Relaxed structures from a DFT study of one Cl atom on free-standing pristine hexagonal bilayer SiO2

They can include metastable forms, forms that only their symmetry keeps from distorting, and reference structures, such as a clean host or a free molecule. Many lattices were held, and may come from another functional. Learned potentials proposed many of the starting structures, and made any amorphous part.

A sheet (1 Cl, 56 O and 28 Si atoms, net moment 1 μB), relaxed in r2SCAN+rVV10:
85
Lattice="13.1536 4.5565 0 -10.5229 9.1131 0 0 0 18" pbc="T T F"
O 1.276 2.233 5.72
O -1.353 2.343 5.723
O 3.908 2.345 5.718
O -5.204 4.565 5.722
O 0.058 4.566 5.724
O 5.319 4.567 5.72
O 10.58 4.566 5.72
O -6.616 6.788 5.721
O -1.354 6.789 5.722
O 3.908 6.79 5.721
O 9.171 6.788 5.723
O -3.986 6.899 5.721
O 1.277 6.901 5.722
O 6.54 6.9 5.72
O -7.834 9.124 5.725
O -2.575 9.121 5.722
O 2.689 9.123 5.721
O -3.985 11.345 5.72
O 1.276 11.344 5.726
O -1.355 11.455 5.718
O 3.906 11.459 5.71
Si 2.624 1.531 6.255
Si -0.006 3.047 6.258
Si 5.255 3.048 6.254
Si -5.269 6.084 6.255
Si -0.007 6.085 6.257
Si 5.256 6.086 6.255
Si 10.518 6.084 6.257
Si -7.901 7.603 6.251
Si -2.638 7.603 6.256
Si 2.625 7.604 6.255
Si 7.887 7.603 6.256
Si -2.638 10.641 6.255
Si 2.626 10.643 6.251
Si -0.009 12.161 6.255
O 2.625 1.536 7.867
O -0.005 3.047 7.87
O 5.254 3.049 7.867
O -5.271 6.085 7.868
O -0.005 6.087 7.87
O 5.256 6.087 7.868
O 10.52 6.082 7.87
O -7.911 7.591 7.865
O -2.64 7.601 7.869
O 2.625 7.606 7.868
O 7.887 7.603 7.869
O -2.639 10.64 7.868
O 2.642 10.646 7.866
O -0.014 12.162 7.867
Si 2.627 1.535 9.48
Si -0.005 3.047 9.484
Si 5.255 3.05 9.48
Si -5.271 6.081 9.481
Si -0.007 6.087 9.483
Si 5.258 6.086 9.481
Si 10.52 6.082 9.483
Si -7.895 7.609 9.476
Si -2.641 7.602 9.482
Si 2.627 7.604 9.481
Si 7.889 7.602 9.481
Si -2.641 10.64 9.481
Si 2.618 10.64 9.476
Si -0.014 12.159 9.48
O 1.269 2.216 10.015
O -1.361 2.358 10.017
O 3.896 2.37 10.015
O -5.181 4.564 10.015
O 0.078 4.567 10.015
O 5.344 4.568 10.014
O 10.599 4.562 10.014
O -6.637 6.757 10.011
O -1.366 6.772 10.015
O 3.898 6.77 10.014
O 9.163 6.771 10.014
O -4 6.917 10.014
O 1.267 6.923 10.014
O 6.531 6.917 10.015
O -7.792 9.126 9.999
O -2.558 9.121 10.014
O 2.726 9.125 10.011
O -3.998 11.326 10.013
O 1.253 11.309 9.999
O -1.37 11.473 10.016
O 3.881 11.503 10.02
Cl 3.109 12.839 12.29

A sheet (1 Cl, 56 O and 28 Si atoms, net moment 1 μB), relaxed in r2SCAN+rVV10:
85
Lattice="13.1536 4.5565 0 -10.5229 9.1131 0 0 0 18" pbc="T T F"
O -1.326 2.293 5.196
O 1.303 2.259 5.191
O 3.935 2.297 5.188
O -5.245 4.556 5.19
O 0.016 4.556 5.19
O 5.281 4.559 5.189
O 10.542 4.557 5.193
O -6.587 6.819 5.191
O -3.956 6.848 5.188
O -1.325 6.821 5.19
O 1.307 6.849 5.189
O 3.936 6.82 5.19
O 9.199 6.82 5.194
O 6.568 6.85 5.19
O -7.87 9.114 5.19
O -2.616 9.113 5.187
O 2.647 9.114 5.189
O -3.956 11.379 5.19
O -1.326 11.407 5.189
O 1.304 11.374 5.189
O 3.936 11.408 5.187
Si 2.631 1.52 5.724
Si -0.001 3.037 5.727
Si 5.261 3.04 5.724
Si -5.263 6.075 5.724
Si -0.001 6.075 5.724
Si 5.261 6.077 5.725
Si 10.521 6.075 5.732
Si -7.893 7.595 5.724
Si -2.632 7.594 5.724
Si 2.63 7.595 5.724
Si 7.892 7.594 5.726
Si -2.633 10.632 5.724
Si 2.63 10.633 5.724
Si -0.002 12.15 5.725
O 2.633 1.52 7.337
O 0.003 3.039 7.339
O 5.261 3.04 7.337
O -5.262 6.076 7.337
O 0 6.076 7.337
O 5.26 6.077 7.338
O 10.518 6.073 7.344
O -7.897 7.595 7.337
O -2.634 7.595 7.336
O 2.629 7.595 7.337
O 7.891 7.595 7.339
O -2.632 10.629 7.337
O 2.631 10.633 7.336
O -0.003 12.149 7.338
Si 2.632 1.52 8.95
Si 5.262 3.038 8.95
Si -5.264 6.076 8.949
Si -0.001 6.076 8.949
Si -7.894 7.596 8.949
Si -2.633 7.594 8.949
Si 2.629 7.594 8.95
Si -2.631 10.631 8.949
Si 2.631 10.632 8.949
Si -0.001 12.15 8.95
Si 0.001 3.039 8.951
Si 5.26 6.076 8.95
Si 10.522 6.075 8.959
Si 7.89 7.595 8.951
O -1.296 2.247 9.485
O 3.966 2.246 9.485
O 1.336 2.312 9.485
O 6.595 2.31 9.484
O -0.036 4.558 9.486
O 5.225 4.557 9.485
O 10.487 4.554 9.489
O -3.93 6.803 9.486
O 1.331 6.806 9.485
O 6.593 6.804 9.486
O -6.56 6.868 9.484
O -1.3 6.866 9.484
O 3.962 6.865 9.485
O 9.224 6.87 9.489
O -7.93 9.114 9.485
O -2.669 9.112 9.486
O 2.596 9.114 9.484
O 7.852 9.114 9.485
O -1.297 11.357 9.484
O 1.332 11.421 9.484
O 3.963 11.362 9.486
Cl 10.515 6.074 12.813

A sheet (1 Cl, 56 O and 28 Si atoms, net moment 1 μB), relaxed in r2SCAN+rVV10:
85
Lattice="13.1536 4.5565 0 -10.5229 9.1131 0 0 0 18" pbc="T T F"
O -1.332 2.318 5.709
O 1.298 2.251 5.712
O 3.929 2.32 5.713
O -5.221 4.564 5.71
O 0.042 4.562 5.712
O 5.303 4.564 5.712
O 10.562 4.565 5.714
O -6.593 6.809 5.708
O -1.332 6.807 5.711
O 3.928 6.809 5.711
O 9.189 6.81 5.708
O -3.962 6.875 5.71
O 1.298 6.875 5.711
O 6.558 6.876 5.711
O -7.85 9.121 5.709
O -2.589 9.12 5.711
O 2.671 9.121 5.71
O -3.963 11.365 5.712
O -1.333 11.432 5.71
O 1.299 11.367 5.699
O 3.93 11.432 5.714
Si 2.634 1.526 6.248
Si 0.002 3.043 6.248
Si 5.264 3.045 6.248
Si -5.258 6.083 6.245
Si 0.002 6.081 6.247
Si 5.263 6.083 6.247
Si 10.524 6.085 6.245
Si -7.887 7.603 6.245
Si -2.627 7.601 6.246
Si 2.632 7.602 6.246
Si 7.893 7.602 6.245
Si -2.629 10.639 6.246
Si 2.631 10.641 6.241
Si 0.004 12.157 6.241
O 2.634 1.525 7.86
O 0.001 3.041 7.86
O 5.266 3.046 7.86
O -5.257 6.084 7.857
O 0.003 6.08 7.859
O 5.26 6.084 7.86
O 10.522 6.09 7.857
O -7.884 7.604 7.857
O -2.627 7.601 7.858
O 2.631 7.605 7.859
O 7.893 7.602 7.858
O -2.627 10.639 7.859
O 2.616 10.644 7.855
O 0.014 12.145 7.855
Si 2.634 1.526 9.474
Si 0.001 3.041 9.473
Si 5.266 3.047 9.473
Si -5.257 6.084 9.47
Si 0.002 6.079 9.472
Si 5.261 6.086 9.472
Si 10.52 6.089 9.47
Si -7.883 7.603 9.47
Si -2.626 7.6 9.471
Si 2.628 7.603 9.471
Si 7.891 7.605 9.471
Si -2.627 10.637 9.471
Si 2.639 10.639 9.466
Si -0.003 12.163 9.466
O -1.278 2.217 10.005
O 3.989 2.219 10.006
O 1.356 2.351 10.007
O 6.623 2.356 10.005
O -0.075 4.561 10.006
O 5.186 4.566 10.006
O 10.424 4.567 9.99
O -3.902 6.773 10.005
O 1.355 6.773 10.005
O 6.614 6.78 10.005
O -6.529 6.914 10.005
O -1.274 6.907 10.005
O 3.985 6.916 10.005
O 9.245 6.916 10.006
O -7.965 9.119 10.005
O -2.706 9.119 10.005
O 2.538 9.124 10.001
O 7.814 9.123 10.004
O -1.264 11.319 10.002
O 3.999 11.316 9.991
O 1.372 11.494 10.01
Cl 2.122 12.834 12.301

A sheet (1 Cl, 56 O and 28 Si atoms, net moment 1 μB), relaxed in r2SCAN+rVV10:
85
Lattice="13.1536 4.5565 0 -10.5229 9.1131 0 0 0 18" pbc="T T F"
O -1.328 2.271 6.844
O 1.321 2.266 6.842
O 3.949 2.294 6.837
O -6.566 6.832 6.832
O -3.937 6.822 6.85
O -1.31 6.825 6.848
O 1.316 6.832 6.845
O 3.942 6.85 6.847
O 9.198 6.842 6.832
O -1.318 11.373 6.836
O 1.31 11.407 6.842
O 3.959 11.395 6.843
O 6.577 2.28 6.854
O 0.005 4.54 6.878
O 5.261 4.566 6.853
O 10.479 4.556 6.872
O 6.569 6.842 6.852
O -7.853 9.114 6.871
O -2.637 9.105 6.852
O 2.619 9.129 6.879
O 7.889 9.113 6.852
Si 2.645 1.524 7.388
Si -0.002 3.01 7.378
Si 5.263 3.046 7.387
Si -5.258 6.074 7.385
Si 0.004 6.069 7.388
Si 5.254 6.084 7.387
Si 10.503 6.08 7.388
Si -7.874 7.59 7.388
Si -2.626 7.586 7.386
Si 2.625 7.6 7.388
Si 7.887 7.595 7.386
Si -2.634 10.625 7.386
Si 2.631 10.66 7.378
Si -0.016 12.145 7.387
Cl -0.002 0.001 8.998
O 2.674 1.57 9.001
O -0.001 2.964 9.001
O 5.262 3.046 9
O -5.259 6.08 8.999
O 0.009 6.076 9
O 5.245 6.086 9
O 10.469 6.128 9
O -7.841 7.542 9
O -2.619 7.583 8.999
O 2.62 7.592 9
O 7.89 7.59 8.999
O -2.632 10.625 9
O 2.629 10.706 9
O -0.045 12.1 9
Si 2.646 1.524 10.613
Si -0.002 3.01 10.623
Si 5.263 3.046 10.613
Si -5.258 6.074 10.612
Si 0.004 6.069 10.611
Si 5.253 6.085 10.612
Si 10.502 6.08 10.612
Si -7.874 7.59 10.612
Si -2.626 7.585 10.611
Si 2.624 7.601 10.611
Si 7.887 7.596 10.613
Si -2.634 10.624 10.613
Si 2.63 10.66 10.622
Si -0.017 12.146 10.613
O 6.577 2.28 11.145
O 0.006 4.54 11.122
O 5.26 4.567 11.147
O 10.477 4.556 11.128
O -3.939 6.825 11.147
O -1.312 6.822 11.15
O 6.567 6.845 11.146
O -7.852 9.114 11.128
O -2.635 9.104 11.145
O 2.616 9.13 11.121
O 7.888 9.113 11.145
O -1.328 2.27 11.156
O 1.319 2.263 11.158
O 3.95 2.294 11.164
O -6.566 6.831 11.166
O 1.314 6.834 11.154
O 9.196 6.843 11.168
O 3.942 6.852 11.152
O -1.318 11.371 11.164
O 1.312 11.411 11.158
O 3.959 11.396 11.155

A sheet (56 O and 28 Si atoms), relaxed in r2SCAN+rVV10:
84
Lattice="13.1536 4.5565 0 -10.5229 9.1131 0 0 0 18" pbc="T T F"
O 1.293 2.24 6.852
O -1.339 2.316 6.852
O 3.923 2.316 6.852
O -5.219 4.557 6.852
O 0.043 4.556 6.853
O 5.304 4.556 6.853
O 10.564 4.557 6.854
O -6.599 6.798 6.852
O -1.338 6.797 6.852
O 3.923 6.797 6.853
O 9.185 6.798 6.853
O -3.969 6.873 6.853
O 1.293 6.873 6.852
O 6.554 6.873 6.852
O -7.848 9.114 6.854
O -2.588 9.113 6.852
O 2.673 9.113 6.853
O -3.969 11.353 6.852
O -1.338 11.429 6.853
O 1.293 11.354 6.853
O 3.924 11.429 6.852
Si 2.63 1.52 7.388
Si -0.001 3.037 7.387
Si 5.26 3.038 7.387
Si -5.263 6.076 7.387
Si -0.001 6.076 7.387
Si 5.261 6.075 7.388
Si 10.522 6.076 7.388
Si -7.893 7.594 7.388
Si -2.632 7.594 7.387
Si 2.63 7.594 7.387
Si 7.891 7.595 7.388
Si -2.632 10.632 7.387
Si 2.63 10.632 7.387
Si -0.001 12.151 7.388
O 2.63 1.525 9
O -0.001 3.037 9
O 5.261 3.038 9
O -5.262 6.075 9
O -0.001 6.076 9
O 5.261 6.076 9
O 10.521 6.078 9
O -7.892 7.592 9
O -2.631 7.594 9
O 2.63 7.594 9
O 7.89 7.595 9
O -2.632 10.631 9
O 2.63 10.633 9
O -0.002 12.149 9
Si 2.63 1.52 10.612
Si -0.001 3.038 10.613
Si 5.26 3.038 10.613
Si -5.263 6.076 10.613
Si -0.001 6.075 10.613
Si 5.26 6.075 10.613
Si 10.521 6.076 10.613
Si -7.893 7.594 10.612
Si -2.632 7.594 10.613
Si 2.63 7.594 10.613
Si 7.891 7.595 10.613
Si -2.632 10.632 10.613
Si 2.63 10.632 10.613
Si -0.001 12.151 10.613
O 1.293 2.241 11.148
O -1.338 2.316 11.148
O 3.923 2.316 11.148
O -5.219 4.557 11.148
O 0.042 4.556 11.147
O 5.304 4.556 11.148
O 10.564 4.557 11.147
O -6.6 6.798 11.148
O -1.338 6.797 11.148
O 3.923 6.797 11.148
O 9.184 6.798 11.148
O -3.969 6.873 11.148
O 1.292 6.872 11.148
O 6.554 6.873 11.148
O -7.849 9.114 11.146
O -2.588 9.113 11.148
O 2.673 9.113 11.148
O -3.969 11.354 11.148
O -1.338 11.429 11.148
O 1.293 11.354 11.148
O 3.924 11.429 11.148
